Relaxed surfaces of TiTa3S6 (Cmcm)

Miller indices refer to the conventional cell with roughly a = 3.3 Å, b = 17.2 Å, c = 12.5 Å. A slab's termination, or an adsorbate's site, needn't be the most stable one. Unless it was free, the lattice is the bulk crystal's, which may come from another functional.

A (001) slab (24 S, 12 Ta and 4 Ti atoms), relaxed in r2SCAN+rVV10:
40
Lattice="6.5935 0 0 1.6503 8.5868 0 0 0 27.4516" pbc="T T F"
Ti 3.297 0.058 7.617
S 1.644 1.022 9.048
S 4.949 1.025 9.048
S 3.296 3.88 9
S 6.596 3.885 9.007
S 1.649 6.727 8.994
S 4.946 6.715 9.026
Ta 3.297 0.02 10.63
Ta 1.652 2.976 10.595
Ta 4.942 2.979 10.596
Ta 3.275 5.766 10.591
Ta 6.617 5.771 10.592
Ta 1.65 8.578 10.578
S 1.635 1.044 12.186
S 4.958 1.045 12.186
S 3.295 3.882 12.171
S 6.596 3.885 12.168
S 1.65 6.712 12.198
S 4.945 6.692 12.189
Ti 6.594 0.012 13.729
Ti 4.946 8.574 13.724
S 3.297 1.874 15.254
S 6.596 1.894 15.264
S 1.652 4.704 15.282
S 4.945 4.701 15.285
S 3.312 7.542 15.267
S 6.583 7.541 15.267
Ta 1.65 8.566 16.823
Ta 3.297 0.008 16.875
Ta 1.672 2.82 16.861
Ta 4.923 2.815 16.86
Ta 3.295 5.61 16.857
Ta 6.598 5.607 16.857
S 6.595 1.871 18.427
S 4.945 4.701 18.446
S 3.303 7.564 18.404
S 6.592 7.561 18.404
S 3.298 1.86 18.459
S 1.651 4.706 18.453
Ti 1.65 8.528 19.836

A (001) slab (24 S, 12 Ta and 4 Ti atoms, net moment 0.9 μB), relaxed in r2SCAN+rVV10 with the first 20 atoms held:
40
Lattice="6.5935 0 0 1.6503 8.5868 0 0 0 25.9145" pbc="T T F"
Ta 1.65 2.973 10.588
Ta 4.947 2.973 10.588
Ta 3.298 5.754 10.588
Ta 6.595 5.754 10.588
Ta 1.65 8.57 10.59
Ta 4.947 8.57 10.586
S 1.649 1.029 12.16
S 4.945 1.03 12.16
S 3.298 3.873 12.172
S 6.595 3.873 12.172
S 1.65 6.695 12.189
S 4.946 6.695 12.183
Ti 0 0 13.726
Ti 3.297 0 13.726
S 3.298 1.892 15.269
S 6.594 1.892 15.263
S 1.649 4.714 15.279
S 4.946 4.714 15.279
S 3.299 7.557 15.292
S 6.595 7.557 15.291
Ti 4.884 8.509 7.527
Ti 1.754 8.574 7.462
S 4.935 1.015 8.992
S 1.652 1.06 9.035
S 3.3 3.869 8.995
S 6.595 3.871 8.995
S 1.661 6.696 8.991
S 4.946 6.672 8.997
Ta 1.647 2.824 16.856
Ta 4.947 2.825 16.857
Ta 3.298 5.623 16.867
Ta 6.594 5.621 16.867
Ta 1.65 8.572 16.89
Ta 4.946 8.571 16.891
S 3.297 1.872 18.415
S 6.594 1.871 18.415
S 1.649 4.707 18.435
S 4.945 4.707 18.436
S 3.298 7.573 18.407
S 6.595 7.573 18.406

A (011) slab (72 S, 36 Ta and 12 Ti atoms, net moment 4.6 μB), relaxed in r2SCAN+rVV10:
120
Lattice="6.5935 0 0 -3.2928 21.2715 0 0 0 30.4523" pbc="T T F"
S -0.006 0.487 7.505
S 3.306 0.486 7.506
Ta 3.459 19.45 7.941
Ta -0.161 19.452 7.941
S -1.648 17.491 8.137
S 1.65 17.759 8.076
S -1.646 12.187 8.722
S 1.652 12.204 8.729
S 1.65 2.889 9.125
S 4.947 2.888 9.119
S 0.008 8.469 9.087
S 3.295 8.468 9.084
Ta 1.648 0.416 9.388
Ta 4.951 0.41 9.373
Ta 0.011 10.784 9.827
Ta 3.292 10.78 9.827
Ti 0.092 17.385 9.973
Ti 3.214 17.375 9.977
S 0.008 14.88 10.185
S 3.298 14.877 10.183
S 0.006 19.977 10.22
S 3.306 19.976 10.22
Ti 1.651 7.211 10.314
Ti 4.948 7.213 10.313
S 0.002 5.32 10.823
S 3.3 5.32 10.823
Ta -0.001 2.778 10.943
Ta 3.301 2.778 10.944
Ta -1.645 13.212 11.047
Ta 1.653 13.21 11.058
S -1.646 10.77 11.582
S 1.652 10.771 11.592
S 1.65 1.136 11.736
S 4.947 1.13 11.721
S -1.645 17.376 11.831
S 1.656 17.378 11.877
Ta 0.003 15.609 12.559
Ta 3.302 15.61 12.555
Ta 1.651 5.187 12.727
Ta 4.947 5.185 12.726
S 1.651 7.64 12.655
S 4.948 7.638 12.653
S 0.001 13.185 12.886
S 3.303 13.185 12.886
S 0.001 3.411 13.353
S 3.301 3.411 13.353
S 0.004 19.765 13.559
S 3.302 19.765 13.558
Ta -1.644 18.084 14.266
Ta 1.654 18.086 14.276
S 0.007 9.863 14.383
S 3.296 9.864 14.383
S -1.645 15.596 14.441
S 1.653 15.59 14.445
Ta 0.003 7.41 14.491
Ta 3.299 7.41 14.492
Ti 1.65 3.229 15.226
Ti 4.947 3.229 15.226
S 1.651 5.685 15.156
S 4.948 5.677 15.16
Ti 0.004 13.865 15.226
Ti 3.301 13.865 15.226
S 1.65 0.774 15.296
S 4.946 0.782 15.293
S -1.646 12.14 16.007
S 1.653 12.135 16.011
Ta 0.005 20.321 15.961
Ta 3.302 20.321 15.961
S 0.001 17.867 16.07
S 3.306 17.867 16.07
Ta 1.652 9.647 16.186
Ta 4.948 9.645 16.176
S 0.004 7.966 16.894
S 3.299 7.966 16.894
S 0 3.048 17.1
S 3.3 3.048 17.1
S 0.007 14.546 17.567
S 3.298 14.545 17.566
Ta 1.65 1.272 17.725
Ta 4.947 1.274 17.726
S -1.643 20.09 17.797
S 1.654 20.093 17.799
Ta 0.005 12.121 17.893
Ta 3.299 12.121 17.897
S 1.653 10.354 18.621
S 4.946 10.353 18.575
S 1.651 5.323 18.716
S 4.947 5.329 18.731
S -1.645 16.96 18.86
S 1.654 16.961 18.87
Ta -1.645 14.52 19.395
Ta 1.653 14.518 19.405
Ta -0.001 3.681 19.509
Ta 3.302 3.681 19.509
S 0.001 1.139 19.629
S 3.299 1.139 19.629
Ti -1.643 20.52 20.138
Ti 1.653 20.518 20.14
S 0.002 7.753 20.233
S 3.296 7.754 20.233
S 0 12.851 20.268
S 3.304 12.853 20.269
Ti -0.084 10.346 20.48
Ti 3.387 10.356 20.476
Ta -0.003 16.947 20.625
Ta 3.309 16.95 20.626
Ta 1.652 6.043 21.064
Ta 4.944 6.049 21.079
S 1.65 3.57 21.327
S 4.948 3.571 21.333
S 0 19.261 21.365
S 3.306 19.263 21.369
S -1.644 15.526 21.724
S 1.653 15.543 21.73
S 1.656 10.24 22.315
S 4.952 9.972 22.377
Ta 0.169 8.279 22.511
Ta 3.142 8.281 22.511
S -0.005 5.973 22.947
S 3.307 5.972 22.947

A (010) slab (48 S, 24 Ta and 8 Ti atoms, net moment 0.7 μB), relaxed in r2SCAN+rVV10:
80
Lattice="6.5935 0 0 0 12.5516 0 0 0 34.7145" pbc="T T F"
Ta 0.005 3.138 7.708
Ta 3.302 3.138 7.708
S 1.653 1.46 8.258
S 4.95 1.46 8.258
S 1.653 4.816 8.258
S 4.95 4.816 8.258
Ta 1.653 3.138 10.196
Ta 4.95 3.138 10.196
S 0.005 1.55 11.16
S 3.302 1.551 11.16
S 0.005 4.724 11.16
S 3.302 4.726 11.16
S 1.654 7.855 12.013
S 4.95 7.855 12.013
S 1.653 10.972 12.013
S 4.95 10.972 12.013
Ta 0.005 3.138 13.035
Ta 3.302 3.138 13.035
Ti 0.005 6.321 13.039
Ti 3.302 6.321 13.04
Ti 0.005 12.507 13.04
Ti 3.302 12.506 13.039
Ta 0.005 9.414 13.101
Ta 3.302 9.414 13.101
S 1.654 1.556 14.071
S 4.95 1.556 14.071
S 1.653 4.72 14.071
S 4.95 4.72 14.071
S 0.005 7.821 14.969
S 3.302 7.821 14.969
S 0.005 11.006 14.969
S 3.302 11.006 14.969
Ta 1.653 9.414 15.89
Ta 4.95 9.414 15.89
Ta 1.653 3.138 16.016
Ta 4.95 3.138 16.016
S 0.005 1.558 16.923
S 3.302 1.558 16.923
S 0.005 4.717 16.923
S 3.302 4.717 16.923
S 1.653 7.834 17.791
S 4.95 7.834 17.791
S 1.653 10.993 17.791
S 4.95 10.993 17.791
Ta 0.005 9.414 18.698
Ta 3.302 9.414 18.698
Ta 0.005 3.138 18.824
Ta 3.301 3.138 18.824
S 1.653 1.545 19.746
S 4.95 1.545 19.746
S 1.653 4.73 19.746
S 4.95 4.73 19.746
S 0.005 7.832 20.643
S 3.301 7.832 20.643
S 0.005 10.996 20.643
S 3.302 10.996 20.643
Ta 1.653 3.138 21.614
Ta 4.95 3.138 21.614
Ti 1.653 0.045 21.675
Ti 4.95 0.045 21.675
Ti 1.653 6.23 21.675
Ti 4.95 6.231 21.675
Ta 1.653 9.414 21.68
Ta 4.95 9.414 21.68
S 0.005 1.58 22.701
S 3.301 1.58 22.701
S 0.005 4.696 22.701
S 3.302 4.696 22.701
S 1.653 7.827 23.554
S 4.95 7.826 23.555
S 1.653 11.002 23.555
S 4.95 11 23.554
Ta 0.005 9.414 24.519
Ta 3.302 9.414 24.519
S 0.005 7.736 26.456
S 3.302 7.736 26.456
S 0.005 11.091 26.456
S 3.302 11.091 26.456
Ta 1.653 9.414 27.007
Ta 4.95 9.414 27.007

A (021) slab (48 S, 24 Ta and 8 Ti atoms, net moment 2.3 μB), relaxed in r2SCAN+rVV10 with the first 30 atoms held:
80
Lattice="6.5935 0 0 1.6503 15.2078 0 0 0 28.5782" pbc="T T F"
S 3.302 6.859 11.718
S 6.598 6.854 11.722
S 4.951 14.746 12.142
S 1.653 14.751 12.139
S 1.653 11.076 12.252
S 4.949 11.076 12.252
Ta 3.301 1.917 12.787
Ta 6.597 1.919 12.785
S 1.653 3.806 12.761
S 4.949 3.806 12.762
Ta 3.301 10.277 13.89
Ta 6.598 10.277 13.889
S 1.653 8.461 14.041
S 4.95 8.461 14.041
S 1.652 1.211 14.537
S 4.949 1.211 14.537
S 3.302 12.672 14.606
S 6.6 12.672 14.606
Ti 1.654 14.545 14.571
Ti 4.951 14.545 14.571
S 3.302 5.422 15.102
S 6.599 5.422 15.102
Ta 1.654 3.606 15.254
Ta 4.951 3.606 15.253
S 3.303 10.077 16.381
S 6.599 10.076 16.381
Ta 1.654 11.963 16.358
Ta 4.951 11.966 16.356
S 3.302 2.806 16.891
S 6.599 2.807 16.891
S 1.683 11.586 7.08
S 4.979 11.58 7.087
S 1.673 7.997 7.521
S 4.974 8 7.522
Ti 3.322 9.9 7.677
Ti 6.628 9.903 7.684
S 1.662 0.123 7.913
S 4.958 0.12 7.911
Ta 1.663 13.616 8.444
Ta 4.958 13.615 8.445
S 1.655 5.29 9.227
S 4.952 5.29 9.226
Ta 3.309 7.196 9.262
Ta 6.604 7.194 9.263
S 3.298 9.53 9.996
S 6.596 9.53 9.998
S 3.313 12.962 10.069
S 6.609 12.962 10.068
S 3.301 2.096 10.3
S 6.597 2.096 10.298
Ta 1.654 0.229 10.456
Ta 4.95 0.229 10.455
Ti 3.303 4.517 10.953
Ti 6.6 4.519 10.953
Ta 1.65 8.698 11.61
Ta 4.948 8.699 11.61
S 1.655 14.341 17.007
S 4.951 14.348 17.002
S 1.654 7.044 17.316
S 4.951 7.045 17.315
Ta 3.304 5.196 17.558
Ta 6.598 5.196 17.558
Ti 1.653 9.38 18.164
Ti 4.952 9.387 18.167
Ta 3.312 13.598 18.703
Ta 6.591 13.598 18.703
S 1.655 11.741 18.814
S 4.951 11.741 18.808
S 1.653 0.855 19.331
S 4.949 0.854 19.33
S 1.654 4.47 19.279
S 4.951 4.472 19.287
Ta 1.656 6.802 19.664
Ta 4.95 6.799 19.652
S 3.293 8.631 19.903
S 6.609 8.629 19.903
Ta 1.655 15.026 20.749
Ta 4.951 15.028 20.753
S 3.304 13.331 21.247
S 6.599 13.331 21.247
